Relaxed structures from a DFT study of gaseous TaMeCl; name: chloro(methyl)tantalum

They can include metastable forms and fragments. An ion may have rearranged or come apart. Learned potentials proposed many of the starting structures.

The neutral form of TaMeCl (1 C, 1 Cl, 3 H and 1 Ta atoms, quartet), relaxed in ωB97X-D3(BJ):
6
pbc="F F F"
Ta 0.203 -0.215 1.322
C -0.207 0.452 -0.681
H -1.252 0.799 -0.717
H -0.055 -0.258 -1.497
H 0.427 1.334 -0.871
Cl 0.884 -2.113 2.443

The cation of TaMeCl (1 C, 1 Cl, 3 H and 1 Ta atoms, charge +1, triplet), relaxed in ωB97X-D3(BJ):
6
pbc="F F F"
Ta 0.146 0.117 1.427
C -0.173 0.372 -0.59
H -1.216 0.725 -0.691
H -0.024 -0.487 -1.248
H 0.505 1.187 -0.905
Cl 0.761 -1.914 2.006

The anion of TaMeCl (1 C, 1 Cl, 3 H and 1 Ta atoms, charge -1, triplet), relaxed in ωB97X-D3(BJ):
6
pbc="F F F"
Ta 0.338 -0.637 1.034
C -0.233 0.483 -0.771
H -1.151 1.064 -0.594
H -0.407 -0.191 -1.623
H 0.571 1.184 -1.043
Cl 0.882 -1.903 2.997
